Relaxed structures: Cmcm BaPd(010) on R-3m MgCN2(01-12)

5 cells of BaPd(010) on 6 of MgCN2(01-12), with [201] along [2-1-10]; the film is strained by +0.6% and −3.3% in the plane and +2.2% along its normal. The learned potential PET-MAD placed the film on the substrate, for up to three pairs of terminations. DFT then relaxed up to 6 Å on each side of the interface, with the rest of the substrate held and the rest of the film rigid, and the same atoms of each slab alone.

The interface (20 Ba, 42 C, 42 Mg, 84 N and 20 Pd atoms), relaxed in r2SCAN+rVV10:
208
Lattice="9.7286 0 0 0 10.1284 0 0 0 43.2" pbc="T T F"
N 1.62 2.479 7.287
N 4.863 2.479 7.287
N 8.106 2.479 7.287
N 1.62 7.543 7.287
N 4.863 7.543 7.287
N 8.106 7.543 7.287
C 1.621 1.314 7.613
C 4.864 1.314 7.613
C 8.107 1.314 7.613
C 1.621 6.379 7.613
C 4.864 6.379 7.613
C 8.107 6.379 7.613
Mg 3.241 3.781 7.726
Mg 6.484 3.781 7.726
Mg 9.727 3.781 7.726
Mg 3.241 8.845 7.726
Mg 6.484 8.845 7.726
Mg 9.727 8.845 7.726
N 1.621 0.133 7.98
N 4.864 0.133 7.98
N 8.107 0.133 7.98
N 1.621 5.197 7.98
N 4.864 5.197 7.98
N 8.107 5.197 7.98
N 3.242 3.556 9.859
N 6.485 3.556 9.859
N 9.727 3.556 9.859
N 3.242 8.62 9.859
N 6.485 8.62 9.859
N 9.727 8.62 9.859
Mg 1.62 4.945 10.221
Mg 4.863 4.945 10.221
Mg 8.106 4.945 10.221
Mg 1.62 10.01 10.221
Mg 4.863 10.01 10.221
Mg 8.106 10.01 10.221
C 3.242 2.411 10.272
C 6.485 2.411 10.272
C 9.727 2.411 10.272
C 3.242 7.475 10.272
C 6.485 7.475 10.272
C 9.727 7.475 10.272
N -0.001 1.263 10.684
N 3.242 1.263 10.684
N 6.485 1.263 10.684
N -0.001 6.327 10.684
N 3.242 6.327 10.684
N 6.485 6.327 10.684
N 1.621 4.582 12.403
N 4.864 4.582 12.403
N 8.107 4.582 12.403
N 1.621 9.646 12.403
N 4.864 9.646 12.403
N 8.107 9.646 12.403
Mg 0 0.911 12.857
Mg 3.243 0.911 12.857
Mg 6.486 0.911 12.857
C 1.621 3.443 12.857
C 4.864 3.443 12.857
C 8.107 3.443 12.857
Mg 0 5.975 12.857
Mg 3.243 5.975 12.857
Mg 6.486 5.975 12.857
C 1.621 8.507 12.857
C 4.864 8.507 12.857
C 8.107 8.507 12.857
N 1.621 2.304 13.31
N 4.864 2.304 13.31
N 8.107 2.304 13.31
N 1.621 7.369 13.31
N 4.864 7.369 13.31
N 8.107 7.369 13.31
N 0 0.556 15.013
N 3.243 0.556 15.013
N 6.486 0.556 15.013
N 0 5.62 15.013
N 3.243 5.62 15.013
N 6.486 5.62 15.013
Mg 1.621 1.949 15.466
Mg 4.864 1.949 15.466
Mg 8.107 1.949 15.466
C 0 4.481 15.466
C 3.243 4.481 15.466
C 6.486 4.481 15.466
Mg 1.621 7.014 15.466
Mg 4.864 7.014 15.466
Mg 8.107 7.014 15.466
C 0 9.546 15.466
C 3.243 9.546 15.466
C 6.486 9.546 15.466
N 0 3.343 15.919
N 3.243 3.343 15.919
N 6.486 3.343 15.919
N 0 8.407 15.919
N 3.243 8.407 15.919
N 6.486 8.407 15.919
N 1.621 1.594 17.622
N 4.864 1.594 17.622
N 8.107 1.594 17.622
N 1.621 6.658 17.622
N 4.864 6.658 17.622
N 8.107 6.658 17.622
C 1.621 0.456 18.075
C 4.864 0.456 18.075
C 8.107 0.456 18.075
Mg 0 2.988 18.075
Mg 3.243 2.988 18.075
Mg 6.486 2.988 18.075
C 1.621 5.52 18.075
C 4.864 5.52 18.075
C 8.107 5.52 18.075
Mg 0 8.052 18.075
Mg 3.243 8.052 18.075
Mg 6.486 8.052 18.075
N 1.621 4.381 18.529
N 4.864 4.381 18.529
N 8.107 4.381 18.529
N 1.621 9.445 18.529
N 4.864 9.445 18.529
N 8.107 9.445 18.529
N 0.002 2.664 20.249
N 3.289 2.656 20.263
N 6.489 2.681 20.274
N 3.217 7.712 20.259
N 6.482 7.718 20.266
N 9.702 7.724 20.261
C 3.25 1.499 20.65
C 6.467 1.522 20.656
C 9.717 1.503 20.667
Mg 1.627 3.996 20.685
Mg 8.137 4.039 20.689
Mg 4.893 4.059 20.705
C 0.007 6.572 20.66
C 3.248 6.565 20.672
C 6.491 6.577 20.702
Mg 1.553 9.123 20.716
Mg 4.85 9.082 20.675
Mg 8.116 9.134 20.742
N 3.216 0.34 21.033
N 6.443 0.364 21.042
N 9.704 0.362 21.071
N 0.04 5.418 21.056
N 3.276 5.415 21.089
N 6.502 5.435 21.141
N 1.656 3.707 22.892
N 8.153 3.802 22.939
N 1.603 8.812 22.957
N 4.839 8.819 22.955
N 7.995 8.882 23.006
Mg 3.193 0.086 23.103
Mg 6.428 0.192 23.136
N 4.902 3.83 23.13
Mg 0.058 5.143 23.151
Mg 3.243 5.177 23.177
C 1.646 2.554 23.339
C 8.09 2.615 23.27
Mg 6.574 5.229 23.296
C 1.64 7.634 23.297
C 8.123 7.693 23.313
C 4.822 2.616 23.355
C 4.865 7.656 23.371
N 4.753 1.425 23.572
N 1.651 6.463 23.648
N 8.247 6.528 23.638
N 8.022 1.469 23.659
N 1.639 1.414 23.766
N 4.906 6.512 23.79
Mg 9.641 0.003 23.947
Ba 6.493 8.527 26.28
Ba 8.379 2.638 26.365
Ba 0.685 6.827 26.376
Ba 2.633 0.895 26.451
Ba 4.54 4.788 26.507
Pd 9.438 9.789 26.832
Pd 1.602 3.789 27.353
Pd 7.413 5.705 27.354
Pd 3.571 7.824 27.44
Pd 5.57 1.667 27.452
Pd 0.604 1.639 28.834
Pd 8.45 7.853 28.799
Pd 6.458 3.73 29.017
Pd 2.612 5.765 29.006
Pd 4.567 9.802 29.007
Ba 7.484 0.656 29.725
Ba 9.399 4.744 29.722
Ba 1.6 8.813 29.724
Ba 3.549 2.708 29.818
Ba 5.536 6.802 29.813
Ba 0.648 1.706 32.412
Ba 6.485 3.732 32.412
Ba 2.594 5.758 32.412
Ba 8.431 7.784 32.412
Ba 4.539 9.809 32.412
Pd 7.462 0.697 33.254
Pd 3.57 2.723 33.254
Pd 9.408 4.748 33.254
Pd 5.516 6.774 33.254
Pd 1.625 8.8 33.254
Pd 2.597 0.7 34.822
Pd 8.434 2.726 34.822
Pd 4.543 4.752 34.822
Pd 0.651 6.777 34.822
Pd 6.488 8.803 34.822
Ba 5.517 1.714 35.8
Ba 1.626 3.74 35.8
Ba 7.463 5.766 35.8
Ba 3.572 7.791 35.8
Ba 9.409 9.817 35.8

The strained slab of Cmcm BaPd(010) alone (20 Ba and 20 Pd atoms), relaxed in r2SCAN+rVV10:
40
Lattice="9.7286 0 0 0 10.1284 0 0 0 22.4" pbc="T T F"
Ba 2.497 0.649 6.51
Ba 8.332 2.675 6.506
Ba 4.449 4.698 6.502
Ba 0.559 6.724 6.505
Ba 6.39 8.748 6.5
Pd 5.423 1.66 7.478
Pd 1.522 3.679 7.488
Pd 7.359 5.705 7.485
Pd 3.468 7.733 7.488
Pd 9.303 9.753 7.487
Pd 0.549 1.649 9.056
Pd 6.391 3.682 9.063
Pd 2.499 5.703 9.058
Pd 8.337 7.728 9.061
Pd 4.448 9.761 9.053
Ba 7.364 0.64 9.885
Ba 3.473 2.668 9.889
Ba 9.31 4.693 9.89
Ba 5.419 6.718 9.886
Ba 1.528 8.743 9.889
Ba 0.553 1.65 12.512
Ba 6.39 3.675 12.512
Ba 2.498 5.701 12.512
Ba 8.336 7.727 12.512
Ba 4.444 9.752 12.512
Pd 7.367 0.64 13.355
Pd 3.475 2.666 13.355
Pd 9.312 4.692 13.355
Pd 5.421 6.717 13.355
Pd 1.53 8.743 13.355
Pd 2.502 0.644 14.922
Pd 8.339 2.669 14.922
Pd 4.447 4.695 14.922
Pd 0.556 6.721 14.922
Pd 6.393 8.746 14.922
Ba 5.422 1.658 15.9
Ba 1.531 3.683 15.9
Ba 7.368 5.709 15.9
Ba 3.477 7.735 15.9
Ba 9.314 9.76 15.9
